Relaxed surfaces of TlTa2S4 (P21/m)

Miller indices refer to the conventional cell with roughly a = 5.9 Å, b = 6.8 Å, c = 8.3 Å, beta = 103.6°. A slab's termination, or an adsorbate's site, needn't be the most stable one. Unless it was free, the lattice is the bulk crystal's, which may come from another functional.

A (001) slab (32 S, 16 Ta and 8 Tl atoms), relaxed in r2SCAN with the first 20 atoms held:
56
Lattice="8.9956 0 0 1.2129 8.9135 0 0 0 31.0061" pbc="T T F"
S 3.629 3.571 12.923
S 8.733 8.028 12.923
S 4.336 0.134 13.002
S 6.939 2.407 13.002
S 9.44 4.591 13.002
S 3.048 6.864 13.002
S 1.201 1.201 13.116
S 6.305 5.657 13.116
Tl 4.796 2.234 15.479
Tl 8.893 2.694 15.527
Tl 9.9 6.691 15.479
Tl 5.001 7.15 15.527
S 3.492 3.727 17.89
S 8.596 8.184 17.89
S 4.249 0.337 18.004
S 6.749 2.521 18.004
S 9.353 4.794 18.004
S 2.858 6.978 18.004
S 1.064 1.357 18.083
S 6.168 5.814 18.083
Tl 6.384 0.365 7.719
Tl 2.657 1.495 7.906
S 8.26 0.876 9.803
S 5.031 2.079 9.804
S 7.596 4.151 9.932
S 1.028 6.535 9.923
S 4.244 5.348 9.986
S 6.916 7.563 9.958
S 1.78 3.131 10.099
S 3.703 8.663 10.17
Ta 6.338 0.739 11.434
Ta 5.645 3.944 11.436
Ta 8.024 5.93 11.432
Ta 3.364 1.696 11.495
Ta 8.846 2.452 11.523
Ta 2.179 5.212 11.487
Ta 5.191 6.977 11.477
Ta 1.558 8.457 11.51
Ta 8.239 0.928 19.496
Ta 4.607 2.408 19.529
Ta 7.618 4.173 19.519
Ta 0.952 6.933 19.483
Ta 6.433 7.689 19.511
Ta 1.773 3.455 19.574
Ta 4.152 5.44 19.57
Ta 3.459 8.646 19.572
S 6.094 0.721 20.836
S 8.018 6.254 20.907
S 2.881 1.822 21.048
S 5.554 4.037 21.02
S 8.769 2.85 21.083
S 2.201 5.233 21.074
S 4.766 7.306 21.202
S 1.537 8.508 21.203
Tl 7.14 7.89 23.1
Tl 2.2 0.106 23.287

A (001) slab (16 S, 8 Ta and 4 Tl atoms), relaxed in r2SCAN with the first 10 atoms held:
28
Lattice="5.9165 0 0 0 6.7761 0 0 0 28.5951" pbc="T T F"
Ta 0.778 0 11.489
Ta 4.047 1.694 11.502
Ta 0.778 3.388 11.489
Ta 3.424 5.082 11.475
S 5.613 5.082 12.923
S 2.751 0.034 13.002
S 2.751 3.354 13.002
S 5.802 1.694 13.116
Tl 3.82 1.694 15.527
Tl 1.471 5.082 15.479
Tl 3.691 5.082 7.741
Tl 0.173 1.694 7.775
S 1.662 5.082 9.849
S 4.731 3.403 9.95
S 4.731 6.761 9.95
S 1.853 1.694 10.018
S 5.403 5.082 17.81
S 5.585 1.694 18.021
S 2.534 3.415 17.97
S 2.534 6.749 17.97
Ta 1.882 1.694 19.501
Ta 4.566 3.438 19.466
Ta 1.215 5.082 19.48
Ta 4.566 6.727 19.466
S 3.45 5.082 20.872
S 0.597 0.056 20.976
S 0.597 3.332 20.976
S 3.646 1.694 21.057

A (12-2) slab (40 S, 20 Ta and 10 Tl atoms), relaxed in r2SCAN with the first 16 atoms held:
70
Lattice="10.7301 0 0 4.0461 11.8853 0 0 0 25.9731" pbc="T T F"
Tl 7.151 5.167 10.951
Tl 9.732 2.348 12.498
S 3.455 1.135 12.921
S 1.722 3.996 12.896
S 10.737 6.83 12.94
Ta 11.588 9.056 12.861
S 9.154 9.924 12.946
Ta 5.818 0.422 12.987
S 6.528 2.805 13.027
S 4.945 5.899 13.033
Ta 2.476 6.365 12.987
Ta 4.093 3.674 13.112
S 3.229 8.733 13.077
S 12.227 11.594 13.052
Tl 5.949 10.381 13.475
Tl 8.53 7.563 15.022
S 5.051 11.563 7.409
S 10.074 2.605 7.474
S 6.706 8.602 7.531
S 8.26 5.572 7.73
S 3.919 1.381 7.886
S 2.196 4.228 7.893
Tl 5.229 4.252 7.909
S 11.184 7.199 7.949
S 9.591 10.166 7.975
Ta 1.53 1.87 8.24
Ta 10.579 4.845 8.341
Ta 8.825 7.8 8.304
Ta 7.268 10.936 8.283
Tl 8.446 0.056 8.416
Tl 4.289 9.122 9.247
Ta 3.718 0.909 10.382
Ta 1.808 4.363 10.394
S 6.177 0.689 10.49
S 1.305 1.777 10.511
S 2.875 6.541 10.499
Ta 11.197 6.885 10.49
S 11.656 9.41 10.509
Ta 9.227 10.37 10.496
S 4.231 3.454 10.612
S 10.101 4.655 10.609
S 8.706 7.786 10.568
S 6.757 10.548 10.56
S 8.924 2.181 15.413
S 6.976 4.943 15.405
S 5.581 8.074 15.364
S 11.45 9.276 15.361
S 5.458 0.155 15.483
Ta 6.455 2.359 15.477
S 4.025 3.319 15.464
Ta 4.485 5.844 15.483
S 12.806 6.188 15.474
S 14.376 10.952 15.462
Ta 3.144 8.367 15.579
Ta 11.964 11.82 15.591
Tl 11.392 3.608 16.726
Tl 3.189 0.788 17.557
Ta 5.102 7.885 17.632
Ta 8.413 1.793 17.69
Ta 6.857 4.929 17.669
Ta 14.151 10.86 17.733
S 6.09 2.563 17.998
S 4.497 5.53 18.024
Tl 10.452 8.477 18.064
S 13.485 8.502 18.08
S 11.763 11.349 18.087
S 7.421 7.157 18.244
S 8.975 4.128 18.442
S 5.607 10.125 18.499
S 10.63 1.167 18.564
